Relaxed surfaces of As7Te7FCl6 (R3)

Miller indices refer to the conventional cell with roughly a = 10.2 Å, c = 18.5 Å. A slab's termination, or an adsorbate's site, needn't be the most stable one. Unless it was free, the lattice is the bulk crystal's, which may come from another functional.

A (0001) slab (14 As, 12 Cl, 2 F and 14 Te atoms), relaxed in r2SCAN+rVV10 with the first 14 atoms held:
42
Lattice="10.2367 0 0 -5.1183 8.8652 0 0 0 23.7429" pbc="T T F"
F 5.118 2.955 9.727
Cl 2.168 0.426 10.397
Cl 8.784 1.664 10.397
Cl 1.473 4.187 10.418
Cl -2.229 5.496 10.418
Cl 4.403 6.775 10.397
Cl 0.756 8.048 10.418
Te 0.733 2.125 13.325
Te 0 5.91 13.345
Te -3.644 7.168 13.325
Te 2.911 8.438 13.325
Te 4.347 0.867 13.394
Te 7.312 3.331 13.394
Te 3.696 4.667 13.394
Te 0 0 7.227
Te 6.596 1.248 7.202
Te 2.902 2.529 7.202
Te 5.858 5.088 7.202
Te -0.779 3.817 7.282
Te 2.202 6.282 7.282
Te -1.423 7.632 7.282
As 4.421 0.918 8.817
As 7.232 3.37 8.817
As 3.703 4.578 8.817
As 0.706 2.107 8.864
As 0 5.91 8.904
As -3.647 7.2 8.864
As 2.941 8.424 8.864
As 2.102 0.42 14.896
As 8.822 1.61 14.896
As 4.431 6.835 14.896
As 1.508 4.302 15.01
As -2.147 5.408 15.01
As 0.639 8.02 15.01
As 5.118 2.955 15.103
F 0 0 15.809
Cl -0.775 3.912 16.527
Cl 2.118 6.238 16.527
Cl -1.343 7.581 16.527
Cl 6.492 1.257 16.558
Cl 2.961 2.614 16.558
Cl 5.902 4.994 16.558

A (01-15) slab (28 As, 24 Cl, 4 F and 28 Te atoms), relaxed in r2SCAN+rVV10 with the first 48 atoms held:
84
Lattice="10.2367 0 0 5.1183 16.0215 0 0 0 30.8429" pbc="T T F"
Te 13.148 11.937 11.545
As 10.237 15.707 11.789
Cl 2.168 3.416 11.942
Te 6.592 10.766 12.036
As 13.941 14.446 12.24
Cl 5.874 2.278 12.443
Te 10.237 9.613 12.541
As 7.226 13.338 12.705
Cl 9.522 1.096 12.915
Te 3.696 8.486 13.067
As 10.956 12.182 13.217
Cl 8.007 15.946 13.429
Te 7.312 7.254 13.583
As 4.424 11.079 13.652
F 5.118 13.335 13.774
Cl 11.71 14.738 13.936
Te 10.97 6.115 13.986
As 8.052 9.841 14.198
Te 4.347 4.982 14.536
As 11.702 8.693 14.68
Cl 8.784 12.404 14.891
Te 8.03 3.761 14.973
As 5.118 7.531 15.217
Cl 12.404 11.262 15.37
Te 1.474 2.59 15.464
As 8.823 6.27 15.668
Cl 5.874 10.123 15.87
Te 5.118 1.438 15.968
As 2.108 5.162 16.133
Cl 9.522 8.941 16.343
Te 8.814 0.31 16.494
As 5.838 4.006 16.645
Cl 2.889 7.77 16.857
Te 7.312 15.1 17.011
As 9.543 2.903 17.08
F 10.237 5.159 17.202
Cl 6.592 6.562 17.363
Te 10.97 13.961 17.414
As 2.934 1.666 17.626
Te 4.347 12.828 17.964
As 6.584 0.517 18.108
Cl 3.666 4.228 18.319
Te 8.03 11.607 18.401
As 5.118 15.377 18.645
Cl 7.286 3.086 18.798
Te 11.711 10.436 18.892
As 8.823 14.116 19.096
Cl 0.756 1.948 19.298
Te 5.99 6.553 6.983
Te 9.533 5.409 7.575
Te 2.95 4.182 8.167
As 3.815 6.683 8.466
Te 6.578 2.988 8.686
As 7.371 5.556 8.983
Te 10.262 1.804 9.122
Te 3.671 0.761 9.702
As 10.932 4.659 9.743
F 4.629 6.415 10.01
Te 12.447 15.481 10.172
As 4.405 3.211 10.42
Cl 11.643 6.852 10.38
Te 5.866 14.335 10.572
As 8.133 2.059 10.746
Te 9.448 13.178 11.101
As 1.386 0.929 11.323
Cl 8.815 4.619 11.368
Te 5.052 9.317 19.46
Cl 4.381 0.813 19.646
As 12.209 13.065 19.682
Te 8.74 8.067 19.914
As 5.603 11.871 20.132
Cl 13.058 15.672 20.195
As 9.478 10.53 20.349
Te 2.379 6.854 20.406
F 10.623 13.15 20.697
Cl 6.599 14.551 20.659
As 13.139 9.344 20.91
As 10.348 6.967 21.725
Cl 14.046 12.176 21.702
As 6.368 8.217 22.425
Cl 7.103 10.279 22.75
Cl 10.718 8.717 22.999
Cl 4.492 8.447 23.603
Cl 7.572 7.194 23.971

A (10-14) slab (21 As, 18 Cl, 3 F and 21 Te atoms), relaxed in r2SCAN+rVV10 with the first 26 atoms held:
63
Lattice="10.2367 0 0 0 13.3453 0 0 0 28.4699" pbc="T T F"
Te 5.118 7.615 11.779
As 0 11.005 11.88
Te 8.763 6.492 12.345
As 3.653 9.851 12.433
Cl 8.763 13.276 12.502
Te 2.207 5.367 12.934
As 7.303 8.747 13.011
Cl 2.229 12.117 13.109
Te 5.89 4.252 13.597
As 0.694 7.538 13.617
Cl 5.833 10.974 13.684
Te 9.504 3.106 14.119
As 4.399 6.499 14.189
Cl 9.481 9.856 14.294
Te 2.925 2.071 14.74
As 8.129 5.369 14.754
Cl 2.951 8.745 14.852
As 1.414 4.304 15.311
Te 6.541 0.887 15.361
F 0 6.194 15.433
Cl 6.571 7.648 15.427
Te 0 13.108 15.894
As 5.118 3.153 15.995
As 8.771 1.998 16.548
Te 3.644 11.985 16.46
Cl 3.645 5.424 16.617
Te 6.304 2.985 6.763
Te 10.185 1.913 7.438
As 8.59 4.013 7.554
Te 3.637 0.874 8.178
As 2.27 3.726 8.827
Te 7.269 13.106 8.868
Cl 1.041 5.631 8.967
As 5.793 1.989 9.099
Te 0.694 12.06 9.403
Cl 8.189 4.048 9.719
Cl 4.152 4.64 9.715
As 9.484 0.876 9.807
Te 4.386 11.043 10.09
Cl 1.578 2.803 10.726
Te 8.008 9.948 10.665
As 3.146 13.334 10.726
Te 1.431 8.757 11.245
F 4.669 0.763 11.423
As 6.613 12.096 11.43
Cl 7.433 4.375 17.074
As 2.248 0.829 17.243
Te 7.298 10.889 17.184
Cl 0.74 3.379 17.608
Te 0.791 9.634 17.834
As 5.664 12.929 17.964
Cl 4.272 2.095 18.326
Te 4.393 8.474 18.312
As 9.508 12.126 18.295
Cl 8.286 0.823 18.974
Te 7.934 7.415 19.021
As 2.959 10.535 19.168
As 6.497 9.524 19.385
Cl 1.534 13.311 19.443
F 5.21 12.123 19.549
As 10.095 8.506 20.066
Cl 9.214 10.267 21.045
Cl 2.507 9.786 21.271

A (12-38) slab (42 As, 36 Cl, 6 F and 42 Te atoms), relaxed in r2SCAN+rVV10 with the first 43 atoms held:
126
Lattice="13.3453 0 0 -2.359 22.0658 0 0 0 27.8053" pbc="T T F"
F 4.792 8.16 12.454
As 0.124 0.173 12.946
Te 2.387 1.685 12.871
As 11.301 3.197 12.937
Te 0.126 4.855 12.868
As 8.988 6.384 12.942
Te 11.223 7.988 12.882
As 6.682 9.517 12.869
Te 8.916 11.132 12.902
As 4.487 12.705 12.941
Te 6.734 14.309 12.947
As 2.239 15.839 12.931
Te 4.494 17.442 12.857
Te 2.247 20.539 12.917
Cl 8.982 1.599 13.024
Cl 6.722 4.811 13.039
Cl 2.241 11.114 13.016
Cl 0.013 14.224 13.007
Cl 11.055 17.384 13.003
As -0.018 18.983 12.976
Cl 8.831 20.542 12.99
F 12.644 1.876 14.363
Te 5.73 1.704 14.791
As 1.189 3.233 14.778
Te 3.423 4.848 14.811
As 12.339 6.421 14.85
As 10.091 9.555 14.84
Te -0.999 11.158 14.767
Te 10.099 14.255 14.826
Te 7.88 17.467 14.78
As 3.448 18.979 14.846
Te 5.619 20.637 14.777
As 3.495 0.1 14.851
Cl 10.093 4.83 14.925
Cl 7.865 7.94 14.916
Te 1.241 8.025 14.856
Cl 5.562 11.1 14.912
As 7.834 12.699 14.885
Cl 3.338 14.259 14.899
As 5.618 15.955 14.856
Cl 1.13 17.381 14.934
Cl -1.13 20.593 14.948
F 4.792 17.658 16.272
Te 9.987 14.214 6.95
Te 5.533 1.598 7.02
Te 3.293 4.726 7.026
Te 5.431 20.478 7.002
Te 0.993 7.851 7.061
Te 12.071 10.958 7.12
Te 7.611 17.256 7.05
As 6.711 0.033 8.809
As 4.474 3.203 8.846
As 2.239 6.339 8.845
As 11.079 12.688 8.83
As 8.893 15.773 8.798
As 6.594 18.942 8.837
As -0.02 9.458 8.922
Te 8.873 1.587 9.119
Te 4.421 7.895 9.08
Te 2.17 10.996 9.146
Te -0.071 14.191 9.108
Te 11.036 17.352 9.109
Te 8.771 20.487 9.098
Te 6.645 4.758 9.168
Te 12.338 1.653 10.95
Te 10.107 4.761 11.022
Te 7.879 7.964 10.96
Te 5.62 11.146 10.962
Te 3.353 14.263 10.972
Te 1.148 17.469 11.01
Te -1.144 20.584 11.046
As 7.743 3.119 11.101
As 5.518 6.376 11.085
As 3.349 9.426 11.083
As 1.028 12.607 11.066
F 10.518 14.618 11.141
As -1.329 15.686 11.09
As 9.872 18.911 11.064
As 7.621 22.042 11.081
Cl 5.695 1.661 11.188
Cl 3.458 4.876 11.22
Cl -1.075 11.173 11.189
Cl 7.83 17.401 11.153
Cl 5.584 20.601 11.192
Cl 1.274 7.957 11.255
Te 4.595 8.021 16.589
Te 0.087 14.418 16.649
As 6.772 19.109 16.646
As 7.111 0.306 16.691
Te 9.134 1.812 16.699
As 4.567 3.228 16.682
Cl 0.04 4.826 16.726
As 2.438 6.493 16.708
Cl 11.201 7.916 16.703
As 0.25 9.718 16.687
Cl 8.931 11.081 16.73
Te 2.435 11.16 16.659
As 11.369 12.799 16.682
As 9.099 15.961 16.672
Te 11.252 17.472 16.701
Cl 2.154 20.605 16.674
Te 6.962 4.821 16.768
Cl 6.736 14.243 16.762
Te 8.848 20.734 16.785
Cl 2.531 1.801 16.946
As 5.809 6.564 18.425
As 1.395 12.894 18.362
As 10.145 19.135 18.439
F 0.004 11.886 18.789
As 7.819 3.535 18.978
Cl 4.089 5.336 19.091
Cl 8.444 17.866 19.076
Cl 6.141 2.102 19.207
Cl 1.65 8.298 19.294
Cl 10.466 14.561 19.305
As 3.444 9.613 19.442
Cl 5.936 20.928 19.377
As 10.081 0.18 19.48
As -1.061 15.84 19.463
F 7.086 4.714 20.128
Cl 2.558 11.109 20.825
Cl 0.065 14.503 20.86
Cl 8.925 20.982 20.893
Cl 9.269 1.576 21.049
Cl 4.534 8.419 20.971
Cl -1.844 17.26 20.98
